Relaxed structures from a DFT study of Bi substituting for Cu at the Σ5 (310)[001] symmetric tilt grain boundary in fcc Cu; one Bi atom per 0.20 nm² of boundary, pulled along its normal at 0 K with the lateral lattice held, 40-site bicrystal 3.6 Å across at its narrowest with boundaries 12 Å apart

They can include metastable forms, forms that only their symmetry keeps from distorting, and reference structures, such as a clean host or a free molecule. Many lattices were held, and may come from another functional. Learned potentials proposed many of the starting structures, and made any amorphous part.

A periodic cell (2 Bi and 38 Cu atoms), relaxed in r2SCAN with the lattice held, which leaves a compressive stress of 7.6 GPa along z:
40
Lattice="3.5828 0 0 0 5.6649 0 0 0 23.3143" pbc="T T T"
Cu 0.896 1.112 0.007
Bi 2.687 4.72 0.008
Cu 0.896 3.129 1.287
Cu 2.688 1.482 1.702
Cu 0.896 5.465 2.252
Cu 2.688 3.749 2.859
Cu 0.896 2.005 3.399
Cu 2.687 0.328 3.92
Cu 0.896 4.284 4.451
Cu 2.687 2.557 5.035
Cu 0.896 0.847 5.575
Cu 2.687 4.815 6.097
Cu 0.896 3.105 6.637
Cu 2.687 1.378 7.221
Cu 0.896 5.334 7.752
Cu 2.687 3.658 8.273
Cu 0.896 1.915 8.813
Cu 2.687 0.199 9.42
Cu 0.896 4.182 9.97
Cu 2.687 2.535 10.385
Bi 0.895 0.946 11.665
Cu 2.686 4.554 11.664
Cu 2.686 2.538 12.944
Cu 0.895 4.185 13.359
Cu 2.687 0.201 13.909
Cu 0.895 1.918 14.516
Cu 2.686 3.662 15.056
Cu 0.895 5.338 15.577
Cu 2.686 1.382 16.108
Cu 0.895 3.109 16.692
Cu 2.686 4.819 17.232
Cu 0.895 0.851 17.754
Cu 2.686 2.562 18.294
Cu 0.895 4.288 18.878
Cu 2.687 0.332 19.409
Cu 0.895 2.008 19.93
Cu 2.687 3.752 20.47
Cu 0.896 5.468 21.078
Cu 2.687 1.484 21.627
Cu 0.895 3.131 22.043

A periodic cell (2 Bi and 38 Cu atoms), relaxed in r2SCAN with the lattice held, which leaves a compressive stress of 1.8 GPa along z:
40
Lattice="3.5828 0 0 0 5.6649 0 0 0 24.0137" pbc="T T T"
Cu 0.895 1.07 0.007
Bi 2.687 4.66 0.008
Cu 0.895 3.076 1.337
Cu 2.686 1.424 1.774
Cu 0.895 5.42 2.335
Cu 2.686 3.704 2.955
Cu 0.895 1.974 3.502
Cu 2.687 0.299 4.046
Cu 0.895 4.263 4.589
Cu 2.687 2.544 5.187
Cu 0.896 0.845 5.739
Cu 2.687 4.818 6.282
Cu 0.896 3.117 6.834
Cu 2.688 1.399 7.433
Cu 0.896 5.362 7.975
Cu 2.688 3.687 8.52
Cu 0.897 1.957 9.067
Cu 2.687 0.241 9.688
Cu 0.896 4.237 10.248
Cu 2.688 2.586 10.685
Bi 0.896 1.002 12.014
Cu 2.687 4.592 12.017
Cu 2.688 2.583 13.344
Cu 0.896 4.235 13.783
Cu 2.688 0.239 14.342
Cu 0.896 1.956 14.963
Cu 2.687 3.686 15.51
Cu 0.896 5.362 16.054
Cu 2.687 1.398 16.597
Cu 0.896 3.117 17.195
Cu 2.687 4.817 17.746
Cu 0.896 0.845 18.29
Cu 2.687 2.546 18.842
Cu 0.896 4.264 19.44
Cu 2.687 0.3 19.983
Cu 0.895 1.976 20.527
Cu 2.687 3.706 21.074
Cu 0.896 5.422 21.695
Cu 2.687 1.427 22.254
Cu 0.895 3.078 22.692

A periodic cell (2 Bi and 38 Cu atoms), relaxed in r2SCAN with the lattice held, which leaves a tensile stress of 3.0 GPa along z:
40
Lattice="3.5828 0 0 0 5.6649 0 0 0 24.7131" pbc="T T T"
Cu 0.899 1.05 0.008
Bi 2.69 4.611 0.004
Cu 0.899 3.04 1.398
Cu 2.69 1.381 1.852
Cu 0.899 5.386 2.424
Cu 2.69 3.673 3.054
Cu 0.898 1.952 3.608
Cu 2.69 0.279 4.173
Cu 0.899 4.248 4.728
Cu 2.69 2.539 5.338
Cu 0.899 0.847 5.902
Cu 2.69 4.824 6.464
Cu 0.899 3.132 7.029
Cu 2.69 1.423 7.638
Cu 0.899 5.393 8.193
Cu 2.69 3.719 8.759
Cu 0.899 1.999 9.313
Cu 2.691 0.286 9.944
Cu 0.899 4.292 10.515
Cu 2.69 2.633 10.969
Bi 0.899 1.063 12.362
Cu 2.69 4.623 12.362
Cu 2.69 2.635 13.755
Cu 0.899 4.294 14.208
Cu 2.69 0.288 14.781
Cu 0.898 2.001 15.411
Cu 2.69 3.722 15.965
Cu 0.899 5.395 16.531
Cu 2.69 1.425 17.085
Cu 0.899 3.134 17.695
Cu 2.69 4.826 18.259
Cu 0.898 0.849 18.821
Cu 2.69 2.541 19.386
Cu 0.898 4.25 19.995
Cu 2.69 0.279 20.55
Cu 0.898 1.953 21.116
Cu 2.69 3.673 21.67
Cu 0.898 5.387 22.3
Cu 2.69 1.38 22.873
Cu 0.898 3.039 23.326

A periodic cell (2 Bi and 38 Cu atoms), relaxed in r2SCAN with the lattice held, which leaves a tensile stress of 6.8 GPa along z:
40
Lattice="3.5828 0 0 0 5.6649 0 0 0 25.4126" pbc="T T T"
Bi 2.692 4.575 0.007
Cu 0.901 3.012 1.476
Cu 2.692 1.34 1.931
Cu 0.901 5.352 2.528
Cu 2.692 3.64 3.163
Cu 0.901 1.928 3.722
Cu 2.692 0.257 4.304
Cu 0.901 4.231 4.873
Cu 2.692 2.529 5.491
Cu 0.9 0.843 6.068
Cu 2.692 4.825 6.645
Cu 0.9 3.139 7.221
Cu 2.692 1.437 7.84
Cu 0.9 5.411 8.408
Cu 2.692 3.74 8.99
Cu 0.9 2.027 9.549
Cu 2.692 0.315 10.186
Cu 0.9 4.328 10.78
Cu 2.692 2.656 11.236
Bi 0.9 1.099 12.71
Cu 2.691 4.62 12.707
Cu 2.691 2.66 14.182
Cu 0.899 4.332 14.638
Cu 2.691 0.32 15.233
Cu 0.899 2.032 15.868
Cu 2.691 3.745 16.428
Cu 0.899 5.417 17.01
Cu 2.691 1.443 17.578
Cu 0.899 3.145 18.197
Cu 2.69 4.831 18.773
Cu 0.899 0.85 19.35
Cu 2.691 2.536 19.926
Cu 0.899 4.238 20.545
Cu 2.691 0.264 21.113
Cu 0.899 1.936 21.695
Cu 2.691 3.649 22.255
Cu 0.9 5.361 22.892
Cu 2.691 1.348 23.484
Cu 0.9 3.02 23.941
Cu 0.901 1.055 25.409

A periodic cell (2 Bi and 38 Cu atoms), relaxed in r2SCAN with the lattice held, which leaves a tensile stress of 9.6 GPa along z:
40
Lattice="3.5828 0 0 0 5.6649 0 0 0 26.112" pbc="T T T"
Bi 2.694 4.551 0.008
Cu 0.905 2.998 1.575
Cu 2.696 1.308 2.025
Cu 0.905 5.326 2.658
Cu 2.697 3.616 3.286
Cu 0.905 1.909 3.848
Cu 2.697 0.239 4.446
Cu 0.906 4.212 5.027
Cu 2.697 2.516 5.652
Cu 0.906 0.835 6.237
Cu 2.697 4.819 6.826
Cu 0.906 3.136 7.411
Cu 2.697 1.44 8.036
Cu 0.906 5.414 8.616
Cu 2.697 3.744 9.213
Cu 0.906 2.036 9.775
Cu 2.697 0.327 10.406
Cu 0.906 4.344 11.032
Cu 2.697 2.656 11.485
Cu 2.696 4.584 13.046
Bi 0.903 1.12 13.067
Cu 2.692 2.675 14.631
Cu 0.9 4.364 15.08
Cu 2.692 0.346 15.713
Cu 0.9 2.057 16.341
Cu 2.692 3.764 16.903
Cu 0.9 5.433 17.501
Cu 2.692 1.459 18.081
Cu 0.9 3.155 18.706
Cu 2.691 4.837 19.291
Cu 0.9 0.852 19.88
Cu 2.692 2.534 20.465
Cu 0.901 4.23 21.09
Cu 2.692 0.256 21.67
Cu 0.901 1.925 22.268
Cu 2.693 3.633 22.829
Cu 0.901 5.342 23.46
Cu 2.693 1.324 24.088
Cu 0.902 3.013 24.54
Cu 0.905 1.087 26.104

A periodic cell (2 Bi and 38 Cu atoms), relaxed in r2SCAN with the lattice held, which leaves a tensile stress of 11.7 GPa along z:
40
Lattice="3.5828 0 0 0 5.6649 0 0 0 26.8114" pbc="T T T"
Bi 2.694 4.539 0.03
Cu 0.888 2.976 1.681
Cu 2.677 1.273 2.131
Cu 0.886 5.291 2.807
Cu 2.677 3.583 3.417
Cu 0.885 1.884 3.981
Cu 2.677 0.214 4.594
Cu 0.885 4.186 5.186
Cu 2.677 2.495 5.813
Cu 0.886 0.816 6.406
Cu 2.678 4.8 7.005
Cu 0.887 3.121 7.598
Cu 2.679 1.429 8.226
Cu 0.888 5.401 8.815
Cu 2.68 3.73 9.428
Cu 0.89 2.027 9.992
Cu 2.681 0.32 10.61
Cu 0.891 4.339 11.27
Cu 2.684 2.635 11.726
Bi 0.906 1.131 13.435
Cu 2.698 4.533 13.362
Cu 2.71 2.696 15.082
Cu 0.92 4.398 15.533
Cu 2.712 0.38 16.208
Cu 0.92 2.088 16.817
Cu 2.712 3.788 17.382
Cu 0.92 5.458 17.995
Cu 2.711 1.486 18.586
Cu 0.92 3.176 19.214
Cu 2.711 4.855 19.807
Cu 0.919 0.871 20.405
Cu 2.71 2.55 20.998
Cu 0.918 4.242 21.627
Cu 2.709 0.27 22.216
Cu 0.917 1.94 22.829
Cu 2.707 3.643 23.393
Cu 0.916 5.35 24.011
Cu 2.707 1.332 24.672
Cu 0.914 3.036 25.128
Cu 0.906 1.14 26.77

A periodic cell (2 Bi and 38 Cu atoms), relaxed in r2SCAN with the lattice held, which leaves a tensile stress of 11.1 GPa along z:
40
Lattice="3.5828 0 0 0 5.6649 0 0 0 27.5109" pbc="T T T"
Bi 2.696 4.587 0.343
Cu 0.887 2.645 1.804
Cu 2.675 0.963 2.429
Cu 0.884 4.933 3.031
Cu 2.676 3.239 3.59
Cu 0.883 1.559 4.184
Cu 2.674 5.529 4.803
Cu 0.883 3.842 5.393
Cu 2.674 2.159 6.009
Cu 0.883 0.476 6.597
Cu 2.674 4.448 7.203
Cu 0.882 2.767 7.796
Cu 2.674 1.075 8.412
Cu 0.882 5.046 8.989
Cu 2.673 3.356 9.621
Cu 0.882 1.658 10.191
Cu 2.673 5.638 10.784
Cu 0.88 3.963 11.388
Cu 2.673 2.265 11.969
Cu 2.67 4.526 13.128
Bi 0.909 1.08 14.095
Cu 2.711 3.022 15.55
Cu 0.924 4.703 16.175
Cu 2.715 0.734 16.779
Cu 0.923 2.428 17.338
Cu 2.715 4.107 17.931
Cu 0.924 0.137 18.551
Cu 2.715 1.824 19.141
Cu 0.924 3.507 19.757
Cu 2.716 5.19 20.345
Cu 0.925 1.217 20.951
Cu 2.717 2.898 21.544
Cu 0.926 4.59 22.16
Cu 2.718 0.618 22.737
Cu 0.927 2.308 23.37
Cu 2.719 4.006 23.94
Cu 0.928 0.026 24.532
Cu 2.72 1.701 25.136
Cu 0.927 3.399 25.719
Cu 0.929 1.134 26.874

A periodic cell (2 Bi and 38 Cu atoms), relaxed in r2SCAN with the lattice held, which leaves a tensile stress of 11.0 GPa along z:
40
Lattice="3.5828 0 0 0 5.6649 0 0 0 27.1611" pbc="T T T"
Bi 2.697 4.554 0.293
Cu 0.884 2.663 1.715
Cu 2.671 0.989 2.313
Cu 0.879 4.962 2.941
Cu 2.672 3.266 3.5
Cu 0.88 1.583 4.086
Cu 2.67 5.558 4.706
Cu 0.879 3.868 5.296
Cu 2.67 2.183 5.91
Cu 0.879 0.501 6.501
Cu 2.67 4.476 7.103
Cu 0.879 2.794 7.695
Cu 2.67 1.102 8.314
Cu 0.879 5.075 8.891
Cu 2.67 3.39 9.517
Cu 0.879 1.689 10.087
Cu 2.67 0.002 10.693
Cu 0.879 4.001 11.289
Cu 2.671 2.306 11.851
Cu 2.671 4.515 13.073
Bi 0.893 1.115 13.878
Cu 2.708 3.009 15.298
Cu 0.92 4.682 15.901
Cu 2.712 0.709 16.525
Cu 0.92 2.404 17.084
Cu 2.712 4.087 17.672
Cu 0.922 0.113 18.291
Cu 2.713 1.802 18.881
Cu 0.922 3.487 19.495
Cu 2.714 5.169 20.086
Cu 0.922 1.194 20.688
Cu 2.714 2.875 21.28
Cu 0.923 4.567 21.899
Cu 2.714 0.594 22.476
Cu 0.923 2.279 23.101
Cu 2.714 3.98 23.671
Cu 0.922 0.002 24.279
Cu 2.714 1.667 24.875
Cu 0.921 3.361 25.434
Cu 0.922 1.156 26.662

A periodic cell (2 Bi and 38 Cu atoms), relaxed in r2SCAN with the lattice held, which leaves a tensile stress of 10.9 GPa along z:
40
Lattice="3.5828 0 0 0 5.6649 0 0 0 26.9863" pbc="T T T"
Bi 2.694 4.549 0.268
Cu 0.883 2.695 1.682
Cu 2.669 1.022 2.252
Cu 0.878 5.001 2.895
Cu 2.67 3.302 3.458
Cu 0.878 1.617 4.039
Cu 2.669 5.595 4.658
Cu 0.878 3.904 5.248
Cu 2.669 2.218 5.862
Cu 0.877 0.535 6.452
Cu 2.668 4.512 7.053
Cu 0.877 2.831 7.643
Cu 2.668 1.138 8.263
Cu 0.877 5.111 8.84
Cu 2.668 3.427 9.462
Cu 0.877 1.723 10.032
Cu 2.669 0.034 10.644
Cu 0.877 4.036 11.236
Cu 2.67 2.342 11.787
Cu 2.667 4.527 13.033
Bi 0.897 1.122 13.767
Cu 2.709 2.981 15.177
Cu 0.922 4.652 15.761
Cu 2.711 0.673 16.396
Cu 0.92 2.369 16.956
Cu 2.713 4.053 17.541
Cu 0.921 0.078 18.16
Cu 2.713 1.767 18.75
Cu 0.922 3.452 19.363
Cu 2.714 5.134 19.954
Cu 0.923 1.157 20.555
Cu 2.715 2.838 21.146
Cu 0.923 4.53 21.766
Cu 2.714 0.558 22.343
Cu 0.923 2.24 22.964
Cu 2.714 3.944 23.534
Cu 0.923 5.633 24.148
Cu 2.715 1.63 24.741
Cu 0.921 3.324 25.289
Cu 0.923 1.145 26.547

A periodic cell (2 Bi and 38 Cu atoms), relaxed in PBEsol with the lattice held, which leaves a compressive stress of 7.5 GPa along z:
40
Lattice="3.5692 0 0 0 5.6434 0 0 0 23.2259" pbc="T T T"
Cu 0.896 1.097 -0.001
Bi 2.681 4.691 -0.001
Cu 0.896 3.113 1.271
Cu 2.681 1.474 1.678
Cu 0.897 5.438 2.228
Cu 2.681 3.731 2.834
Cu 0.897 1.993 3.375
Cu 2.681 0.325 3.891
Cu 0.897 4.265 4.425
Cu 2.681 2.546 5.005
Cu 0.897 0.841 5.545
Cu 2.681 4.795 6.066
Cu 0.897 3.091 6.606
Cu 2.682 1.372 7.186
Cu 0.897 5.312 7.72
Cu 2.682 3.643 8.236
Cu 0.897 1.905 8.777
Cu 2.681 0.198 9.383
Cu 0.897 4.163 9.933
Cu 2.68 2.523 10.341
Bi 0.896 0.946 11.614
Cu 2.681 4.54 11.61
Cu 2.681 2.526 12.884
Cu 0.896 4.164 13.29
Cu 2.68 0.199 13.84
Cu 0.896 1.906 14.447
Cu 2.681 3.644 14.989
Cu 0.896 5.313 15.504
Cu 2.68 1.372 16.037
Cu 0.896 3.091 16.618
Cu 2.681 4.796 17.159
Cu 0.896 0.841 17.679
Cu 2.681 2.546 18.218
Cu 0.896 4.265 18.8
Cu 2.68 0.325 19.334
Cu 0.896 1.993 19.849
Cu 2.68 3.731 20.389
Cu 0.896 5.439 20.997
Cu 2.681 1.473 21.547
Cu 0.897 3.113 21.953

A periodic cell (2 Bi and 38 Cu atoms), relaxed in PBEsol with the lattice held, which leaves a compressive stress of 1.5 GPa along z:
40
Lattice="3.5692 0 0 0 5.6434 0 0 0 23.9227" pbc="T T T"
Cu 0.887 1.057 0
Bi 2.672 4.632 0.001
Cu 0.888 3.061 1.322
Cu 2.673 1.415 1.752
Cu 0.888 5.394 2.311
Cu 2.673 3.687 2.931
Cu 0.888 1.963 3.479
Cu 2.673 0.294 4.019
Cu 0.888 4.244 4.564
Cu 2.673 2.534 5.158
Cu 0.888 0.84 5.71
Cu 2.673 4.799 6.253
Cu 0.888 3.105 6.804
Cu 2.672 1.395 7.398
Cu 0.888 5.344 7.944
Cu 2.672 3.676 8.483
Cu 0.888 1.952 9.031
Cu 2.673 0.245 9.652
Cu 0.888 4.224 10.21
Cu 2.673 2.578 10.64
Bi 0.888 1.008 11.962
Cu 2.672 4.583 11.961
Cu 2.673 2.579 13.284
Cu 0.888 4.225 13.713
Cu 2.673 0.246 14.272
Cu 0.888 1.952 14.892
Cu 2.673 3.677 15.441
Cu 0.888 5.345 15.98
Cu 2.673 1.396 16.525
Cu 0.888 3.106 17.119
Cu 2.673 4.8 17.671
Cu 0.888 0.841 18.213
Cu 2.673 2.535 18.765
Cu 0.888 4.246 19.359
Cu 2.673 0.296 19.905
Cu 0.888 1.965 20.444
Cu 2.673 3.689 20.993
Cu 0.888 5.395 21.613
Cu 2.673 1.416 22.171
Cu 0.888 3.062 22.601

A periodic cell (2 Bi and 38 Cu atoms), relaxed in PBEsol with the lattice held, which leaves a tensile stress of 3.5 GPa along z:
40
Lattice="3.5692 0 0 0 5.6434 0 0 0 24.6194" pbc="T T T"
Cu 0.887 1.036 0.005
Bi 2.672 4.582 -0.002
Cu 0.888 3.024 1.387
Cu 2.672 1.37 1.831
Cu 0.887 5.358 2.401
Cu 2.672 3.653 3.034
Cu 0.888 1.937 3.589
Cu 2.672 0.27 4.148
Cu 0.887 4.226 4.707
Cu 2.672 2.523 5.312
Cu 0.887 0.836 5.876
Cu 2.672 4.799 6.437
Cu 0.887 3.113 7.001
Cu 2.672 1.41 7.607
Cu 0.887 5.365 8.165
Cu 2.672 3.699 8.724
Cu 0.887 1.983 9.279
Cu 2.672 0.278 9.913
Cu 0.887 4.266 10.484
Cu 2.672 2.612 10.926
Bi 0.886 1.052 12.311
Cu 2.671 4.597 12.312
Cu 2.672 2.611 13.697
Cu 0.887 4.264 14.14
Cu 2.671 0.276 14.709
Cu 0.887 1.981 15.344
Cu 2.671 3.697 15.899
Cu 0.887 5.363 16.457
Cu 2.671 1.408 17.016
Cu 0.887 3.111 17.622
Cu 2.671 4.797 18.186
Cu 0.887 0.834 18.746
Cu 2.672 2.521 19.311
Cu 0.887 4.223 19.916
Cu 2.671 0.268 20.475
Cu 0.887 1.934 21.033
Cu 2.671 3.649 21.589
Cu 0.887 5.355 22.222
Cu 2.672 1.366 22.793
Cu 0.887 3.019 23.236

A periodic cell (2 Bi and 38 Cu atoms), relaxed in PBEsol with the lattice held, which leaves a tensile stress of 7.3 GPa along z:
40
Lattice="3.5692 0 0 0 5.6434 0 0 0 25.3162" pbc="T T T"
Cu 0.885 1.038 0
Bi 2.671 4.541 -0.002
Cu 0.886 2.995 1.465
Cu 2.671 1.327 1.909
Cu 0.886 5.323 2.5
Cu 2.671 3.62 3.141
Cu 0.886 1.911 3.702
Cu 2.671 0.247 4.277
Cu 0.886 4.207 4.849
Cu 2.671 2.511 5.464
Cu 0.886 0.83 6.04
Cu 2.671 4.798 6.616
Cu 0.886 3.117 7.192
Cu 2.671 1.422 7.807
Cu 0.886 5.381 8.378
Cu 2.67 3.717 8.954
Cu 0.886 2.008 9.515
Cu 2.671 0.305 10.155
Cu 0.886 4.301 10.746
Cu 2.671 2.634 11.192
Bi 0.886 1.086 12.656
Cu 2.672 4.59 12.66
Cu 2.671 2.631 14.122
Cu 0.886 4.297 14.57
Cu 2.671 0.301 15.156
Cu 0.886 2.004 15.799
Cu 2.671 3.714 16.36
Cu 0.886 5.378 16.936
Cu 2.671 1.418 17.506
Cu 0.886 3.114 18.122
Cu 2.671 4.795 18.698
Cu 0.886 0.827 19.274
Cu 2.671 2.508 19.849
Cu 0.886 4.204 20.465
Cu 2.671 0.245 21.036
Cu 0.886 1.909 21.612
Cu 2.671 3.617 22.172
Cu 0.886 5.321 22.812
Cu 2.671 1.325 23.405
Cu 0.886 2.992 23.849

A periodic cell (2 Bi and 38 Cu atoms), relaxed in PBEsol with the lattice held, which leaves a tensile stress of 10.3 GPa along z:
40
Lattice="3.5692 0 0 0 5.6434 0 0 0 26.013" pbc="T T T"
Bi 2.673 4.521 0.005
Cu 0.889 2.979 1.56
Cu 2.673 1.295 1.996
Cu 0.889 5.297 2.622
Cu 2.673 3.596 3.26
Cu 0.889 1.892 3.824
Cu 2.673 0.23 4.416
Cu 0.889 4.189 4.999
Cu 2.674 2.499 5.62
Cu 0.889 0.822 6.206
Cu 2.673 4.792 6.794
Cu 0.889 3.115 7.38
Cu 2.673 1.424 8.002
Cu 0.889 5.384 8.585
Cu 2.674 3.721 9.175
Cu 0.889 2.016 9.74
Cu 2.673 0.315 10.381
Cu 0.889 4.317 11
Cu 2.674 2.634 11.439
Bi 0.889 1.106 13.008
Cu 2.674 4.553 12.995
Cu 2.674 2.646 14.567
Cu 0.889 4.329 15.004
Cu 2.674 0.328 15.628
Cu 0.889 2.03 16.266
Cu 2.674 3.734 16.831
Cu 0.889 5.397 17.422
Cu 2.674 1.437 18.005
Cu 0.889 3.128 18.627
Cu 2.674 4.806 19.213
Cu 0.889 0.836 19.8
Cu 2.674 2.514 20.386
Cu 0.889 4.205 21.008
Cu 2.674 0.245 21.592
Cu 0.889 1.908 22.182
Cu 2.673 3.613 22.746
Cu 0.889 5.314 23.388
Cu 2.674 1.313 24.005
Cu 0.889 2.997 24.446
Cu 0.889 1.074 25.997

A periodic cell (2 Bi and 38 Cu atoms), relaxed in PBEsol with the lattice held, which leaves a tensile stress of 12.6 GPa along z:
40
Lattice="3.5692 0 0 0 5.6434 0 0 0 26.7098" pbc="T T T"
Bi 2.673 4.508 0.002
Cu 0.889 2.977 1.665
Cu 2.674 1.278 2.095
Cu 0.889 5.283 2.76
Cu 2.674 3.582 3.387
Cu 0.889 1.883 3.953
Cu 2.674 0.221 4.557
Cu 0.889 4.179 5.152
Cu 2.674 2.493 5.777
Cu 0.89 0.819 6.371
Cu 2.674 4.789 6.969
Cu 0.889 3.114 7.563
Cu 2.674 1.428 8.189
Cu 0.889 5.386 8.782
Cu 2.674 3.724 9.387
Cu 0.889 2.024 9.954
Cu 2.674 0.324 10.582
Cu 0.889 4.329 11.241
Cu 2.674 2.63 11.675
Cu 2.677 4.492 13.343
Bi 0.89 1.114 13.351
Cu 2.674 2.64 15.021
Cu 0.89 4.34 15.451
Cu 2.674 0.335 16.113
Cu 0.889 2.036 16.742
Cu 2.674 3.736 17.308
Cu 0.889 5.399 17.913
Cu 2.674 1.441 18.507
Cu 0.889 3.128 19.133
Cu 2.674 4.803 19.726
Cu 0.889 0.834 20.324
Cu 2.674 2.509 20.918
Cu 0.889 4.196 21.544
Cu 2.674 0.238 22.137
Cu 0.889 1.901 22.742
Cu 2.674 3.601 23.308
Cu 0.889 5.302 23.939
Cu 2.674 1.297 24.596
Cu 0.889 2.997 25.029
Cu 0.89 1.13 26.688

A periodic cell (2 Bi and 38 Cu atoms), relaxed in PBEsol with the lattice held, which leaves a tensile stress of 14.1 GPa along z:
40
Lattice="3.5692 0 0 0 5.6434 0 0 0 27.4065" pbc="T T T"
Bi 2.67 4.503 0.01
Cu 0.885 2.978 1.778
Cu 2.669 1.267 2.213
Cu 0.884 5.27 2.913
Cu 2.669 3.569 3.524
Cu 0.884 1.876 4.092
Cu 2.669 0.211 4.71
Cu 0.884 4.167 5.312
Cu 2.668 2.483 5.942
Cu 0.884 0.81 6.544
Cu 2.669 4.779 7.147
Cu 0.884 3.106 7.748
Cu 2.669 1.422 8.379
Cu 0.884 5.377 8.98
Cu 2.669 3.712 9.598
Cu 0.885 2.017 10.166
Cu 2.669 0.317 10.781
Cu 0.885 4.321 11.474
Cu 2.67 2.61 11.911
Bi 0.887 1.118 13.711
Cu 2.675 4.42 13.675
Cu 2.674 2.643 15.481
Cu 0.889 4.354 15.916
Cu 2.674 0.351 16.617
Cu 0.889 2.052 17.227
Cu 2.674 3.745 17.795
Cu 0.89 5.41 18.414
Cu 2.674 1.454 19.015
Cu 0.89 3.137 19.646
Cu 2.674 4.81 20.247
Cu 0.889 0.841 20.849
Cu 2.674 2.514 21.451
Cu 0.889 4.199 22.082
Cu 2.674 0.243 22.683
Cu 0.889 1.908 23.302
Cu 2.674 3.602 23.869
Cu 0.889 5.303 24.483
Cu 2.673 1.299 25.177
Cu 0.889 3.011 25.615
Cu 0.884 1.2 27.38

A periodic cell (2 Bi and 38 Cu atoms), relaxed in PBEsol with the lattice held, which leaves a tensile stress of 12.8 GPa along z:
40
Lattice="3.5692 0 0 0 5.6434 0 0 0 27.7549" pbc="T T T"
Bi 2.672 4.548 0.314
Cu 0.887 2.606 1.83
Cu 2.671 0.925 2.461
Cu 0.887 4.879 3.058
Cu 2.671 3.195 3.624
Cu 0.887 1.518 4.224
Cu 2.671 5.473 4.842
Cu 0.887 3.792 5.435
Cu 2.671 2.115 6.055
Cu 0.887 0.438 6.649
Cu 2.671 4.398 7.254
Cu 0.887 2.722 7.852
Cu 2.671 1.036 8.472
Cu 0.887 4.995 9.055
Cu 2.671 3.314 9.683
Cu 0.887 1.622 10.259
Cu 2.671 5.586 10.862
Cu 0.887 3.92 11.466
Cu 2.671 2.223 12.038
Cu 2.672 4.473 13.225
Bi 0.886 1.084 14.191
Cu 2.671 3.025 15.702
Cu 0.886 4.706 16.333
Cu 2.671 0.751 16.93
Cu 0.886 2.435 17.496
Cu 2.671 4.113 18.096
Cu 0.886 0.157 18.714
Cu 2.671 1.838 19.307
Cu 0.886 3.516 19.927
Cu 2.671 5.193 20.521
Cu 0.886 1.233 21.126
Cu 2.671 2.908 21.724
Cu 0.886 4.594 22.344
Cu 2.671 0.636 22.927
Cu 0.886 2.317 23.555
Cu 2.671 4.009 24.131
Cu 0.886 0.045 24.733
Cu 2.671 1.711 25.338
Cu 0.887 3.408 25.912
Cu 0.887 1.155 27.095

A periodic cell (2 Bi and 38 Cu atoms), relaxed in PBEsol with the lattice held, which leaves a tensile stress of 12.9 GPa along z:
40
Lattice="3.5692 0 0 0 5.6434 0 0 0 27.5807" pbc="T T T"
Bi 2.683 4.534 0.278
Cu 0.89 2.617 1.768
Cu 2.674 0.942 2.382
Cu 0.889 4.897 2.999
Cu 2.674 3.212 3.564
Cu 0.89 1.534 4.158
Cu 2.674 5.493 4.777
Cu 0.889 3.809 5.372
Cu 2.674 2.131 5.991
Cu 0.89 0.454 6.586
Cu 2.673 4.415 7.191
Cu 0.889 2.739 7.787
Cu 2.674 1.052 8.41
Cu 0.889 5.011 8.993
Cu 2.674 3.33 9.618
Cu 0.889 1.637 10.194
Cu 2.674 5.6 10.805
Cu 0.889 3.935 11.405
Cu 2.674 2.239 11.969
Cu 2.674 4.471 13.178
Bi 0.89 1.095 14.087
Cu 2.682 3.022 15.59
Cu 0.897 4.698 16.216
Cu 2.682 0.742 16.821
Cu 0.898 2.426 17.385
Cu 2.682 4.104 17.984
Cu 0.898 0.146 18.603
Cu 2.682 1.828 19.196
Cu 0.898 3.504 19.815
Cu 2.682 5.181 20.411
Cu 0.898 1.219 21.015
Cu 2.683 2.895 21.611
Cu 0.898 4.58 22.235
Cu 2.683 0.621 22.818
Cu 0.898 2.299 23.44
Cu 2.683 3.994 24.016
Cu 0.898 0.032 24.635
Cu 2.682 1.693 25.231
Cu 0.898 3.388 25.783
Cu 0.896 1.182 27.026

A periodic cell (2 Bi and 38 Cu atoms), relaxed in RPBE with the lattice held, which leaves a compressive stress of 5.6 GPa along z:
40
Lattice="3.6801 0 0 0 5.8187 0 0 0 23.9472" pbc="T T T"
Cu 0.92 1.136 0.001
Bi 2.76 4.836 0.003
Cu 0.919 3.207 1.317
Cu 2.761 1.521 1.738
Cu 0.921 5.608 2.305
Cu 2.761 3.846 2.928
Cu 0.921 2.055 3.485
Cu 2.761 0.332 4.016
Cu 0.921 4.396 4.567
Cu 2.761 2.622 5.164
Cu 0.921 0.866 5.72
Cu 2.761 4.942 6.258
Cu 0.921 3.186 6.814
Cu 2.761 1.413 7.412
Cu 0.921 5.476 7.963
Cu 2.761 3.754 8.493
Cu 0.921 1.963 9.05
Cu 2.76 0.2 9.673
Cu 0.921 4.287 10.239
Cu 2.76 2.6 10.661
Bi 0.92 0.973 11.977
Cu 2.76 4.673 11.975
Cu 2.761 2.601 13.291
Cu 0.92 4.288 13.713
Cu 2.759 0.2 14.279
Cu 0.92 1.963 14.902
Cu 2.76 3.754 15.459
Cu 0.92 5.476 15.99
Cu 2.759 1.413 16.54
Cu 0.92 3.186 17.138
Cu 2.759 4.942 17.694
Cu 0.919 0.866 18.232
Cu 2.76 2.622 18.787
Cu 0.919 4.396 19.385
Cu 2.759 0.332 19.936
Cu 0.919 2.055 20.466
Cu 2.759 3.845 21.023
Cu 0.919 5.609 21.647
Cu 2.76 1.52 22.212
Cu 0.92 3.208 22.634
